Relaxed structures from a DFT study of Co on Rh's site in Rh (Fm-3m)

They can include metastable forms and reference structures, such as a clean host or a free molecule. Learned potentials proposed many of the starting structures, and made any amorphous part.

A periodic cell (CoRh215, net moment 3.6 μB), relaxed in r2SCAN:
216
Lattice="0 11.4064 11.4064 11.4064 0 11.4064 11.4064 11.4064 0" pbc="T T T"
Co 0 0 0
Rh 1.886 1.886 0
Rh 3.806 3.806 0
Rh 5.703 5.703 0
Rh 7.601 7.601 0
Rh 9.52 9.52 0
Rh 1.886 0 1.886
Rh 0 1.886 1.886
Rh 3.798 1.9 1.9
Rh 1.9 3.798 1.9
Rh 5.704 3.802 1.902
Rh 3.802 5.704 1.902
Rh 7.604 5.703 1.902
Rh 5.703 7.604 1.902
Rh 9.506 7.608 1.9
Rh 7.608 9.506 1.9
Rh 11.406 9.52 1.886
Rh 9.52 11.406 1.886
Rh 3.806 0 3.806
Rh 1.9 1.9 3.798
Rh 5.704 1.902 3.802
Rh 0 3.806 3.806
Rh 3.8 3.8 3.8
Rh 7.604 3.802 3.802
Rh 1.902 5.704 3.802
Rh 5.703 5.703 3.802
Rh 9.505 5.703 3.802
Rh 3.802 7.604 3.802
Rh 7.606 7.606 3.8
Rh 11.406 7.601 3.806
Rh 5.703 9.505 3.802
Rh 9.506 9.506 3.798
Rh 13.307 9.506 3.798
Rh 7.601 11.406 3.806
Rh 11.406 11.406 3.795
Rh 9.506 13.307 3.798
Rh 5.703 0 5.703
Rh 3.802 1.902 5.704
Rh 7.604 1.902 5.703
Rh 1.902 3.802 5.704
Rh 5.703 3.802 5.703
Rh 9.505 3.802 5.703
Rh 0 5.703 5.703
Rh 3.802 5.703 5.703
Rh 7.604 5.703 5.703
Rh 11.406 5.703 5.703
Rh 1.902 7.604 5.703
Rh 5.703 7.604 5.703
Rh 9.505 7.604 5.704
Rh 13.308 7.604 5.704
Rh 3.802 9.505 5.703
Rh 7.604 9.505 5.704
Rh 11.406 9.506 5.7
Rh 15.208 9.505 5.704
Rh 5.703 11.406 5.703
Rh 9.506 11.406 5.7
Rh 13.307 11.406 5.7
Rh 7.604 13.308 5.704
Rh 11.406 13.307 5.7
Rh 9.505 15.208 5.704
Rh 7.601 0 7.601
Rh 5.703 1.902 7.604
Rh 9.506 1.9 7.608
Rh 3.802 3.802 7.604
Rh 7.606 3.8 7.606
Rh 11.406 3.806 7.601
Rh 1.902 5.703 7.604
Rh 5.703 5.703 7.604
Rh 9.505 5.704 7.604
Rh 13.308 5.704 7.604
Rh 0 7.601 7.601
Rh 3.8 7.606 7.606
Rh 7.604 7.604 7.604
Rh 11.406 7.605 7.605
Rh 15.209 7.604 7.604
Rh 1.9 9.506 7.608
Rh 5.704 9.505 7.604
Rh 9.506 9.506 7.604
Rh 13.307 9.506 7.604
Rh 17.109 9.505 7.604
Rh 3.806 11.406 7.601
Rh 7.605 11.406 7.605
Rh 11.406 11.406 7.604
Rh 15.208 11.406 7.605
Rh 5.704 13.308 7.604
Rh 9.506 13.307 7.604
Rh 13.307 13.307 7.604
Rh 7.604 15.209 7.604
Rh 11.406 15.208 7.605
Rh 9.505 17.109 7.604
Rh 9.52 0 9.52
Rh 7.608 1.9 9.506
Rh 11.406 1.886 9.52
Rh 5.703 3.802 9.505
Rh 9.506 3.798 9.506
Rh 13.307 3.798 9.506
Rh 3.802 5.703 9.505
Rh 7.604 5.704 9.505
Rh 11.406 5.7 9.506
Rh 15.208 5.704 9.505
Rh 1.9 7.608 9.506
Rh 5.704 7.604 9.505
Rh 9.506 7.604 9.506
Rh 13.307 7.604 9.506
Rh 17.109 7.604 9.505
Rh 0 9.52 9.52
Rh 3.798 9.506 9.506
Rh 7.604 9.506 9.506
Rh 11.406 9.505 9.505
Rh 15.209 9.506 9.506
Rh 19.015 9.506 9.506
Rh 1.886 11.406 9.52
Rh 5.7 11.406 9.506
Rh 9.505 11.406 9.505
Rh 13.308 11.406 9.505
Rh 17.112 11.406 9.506
Rh 3.798 13.307 9.506
Rh 7.604 13.307 9.506
Rh 11.406 13.308 9.505
Rh 15.209 13.307 9.506
Rh 5.704 15.208 9.505
Rh 9.506 15.209 9.506
Rh 13.307 15.209 9.506
Rh 7.604 17.109 9.505
Rh 11.406 17.112 9.506
Rh 9.506 19.015 9.506
Rh 9.52 1.886 11.406
Rh 7.601 3.806 11.406
Rh 11.406 3.795 11.406
Rh 5.703 5.703 11.406
Rh 9.506 5.7 11.406
Rh 13.307 5.7 11.406
Rh 3.806 7.601 11.406
Rh 7.605 7.605 11.406
Rh 11.406 7.604 11.406
Rh 15.208 7.605 11.406
Rh 1.886 9.52 11.406
Rh 5.7 9.506 11.406
Rh 9.505 9.505 11.406
Rh 13.308 9.505 11.406
Rh 17.112 9.506 11.406
Rh 3.795 11.406 11.406
Rh 7.604 11.406 11.406
Rh 11.406 11.406 11.406
Rh 15.209 11.406 11.406
Rh 19.018 11.406 11.406
Rh 5.7 13.307 11.406
Rh 9.505 13.308 11.406
Rh 13.308 13.308 11.406
Rh 17.112 13.307 11.406
Rh 7.605 15.208 11.406
Rh 11.406 15.209 11.406
Rh 15.208 15.208 11.406
Rh 9.506 17.112 11.406
Rh 13.307 17.112 11.406
Rh 11.406 19.018 11.406
Rh 9.506 3.798 13.307
Rh 7.604 5.704 13.308
Rh 11.406 5.7 13.307
Rh 5.704 7.604 13.308
Rh 9.506 7.604 13.307
Rh 13.307 7.604 13.307
Rh 3.798 9.506 13.307
Rh 7.604 9.506 13.307
Rh 11.406 9.505 13.308
Rh 15.209 9.506 13.307
Rh 5.7 11.406 13.307
Rh 9.505 11.406 13.308
Rh 13.308 11.406 13.308
Rh 17.112 11.406 13.307
Rh 7.604 13.307 13.307
Rh 11.406 13.308 13.308
Rh 15.209 13.307 13.307
Rh 19.015 13.307 13.307
Rh 9.506 15.209 13.307
Rh 13.307 15.209 13.307
Rh 17.109 15.208 13.308
Rh 11.406 17.112 13.307
Rh 15.208 17.109 13.308
Rh 13.307 19.015 13.307
Rh 9.505 5.704 15.208
Rh 7.604 7.604 15.209
Rh 11.406 7.605 15.208
Rh 5.704 9.505 15.208
Rh 9.506 9.506 15.209
Rh 13.307 9.506 15.209
Rh 7.605 11.406 15.208
Rh 11.406 11.406 15.209
Rh 15.208 11.406 15.208
Rh 9.506 13.307 15.209
Rh 13.307 13.307 15.209
Rh 17.109 13.308 15.208
Rh 11.406 15.208 15.208
Rh 15.209 15.209 15.209
Rh 19.013 15.207 15.207
Rh 13.308 17.109 15.208
Rh 17.11 17.11 15.209
Rh 15.207 19.013 15.207
Rh 9.505 7.604 17.109
Rh 7.604 9.505 17.109
Rh 11.406 9.506 17.112
Rh 9.506 11.406 17.112
Rh 13.307 11.406 17.112
Rh 11.406 13.307 17.112
Rh 15.208 13.308 17.109
Rh 13.308 15.208 17.109
Rh 17.11 15.209 17.11
Rh 15.209 17.11 17.11
Rh 19.01 17.11 17.11
Rh 17.11 19.01 17.11
Rh 9.506 9.506 19.015
Rh 11.406 11.406 19.018
Rh 13.307 13.307 19.015
Rh 15.207 15.207 19.013
Rh 17.11 17.11 19.01
Rh 19.013 19.013 19.013
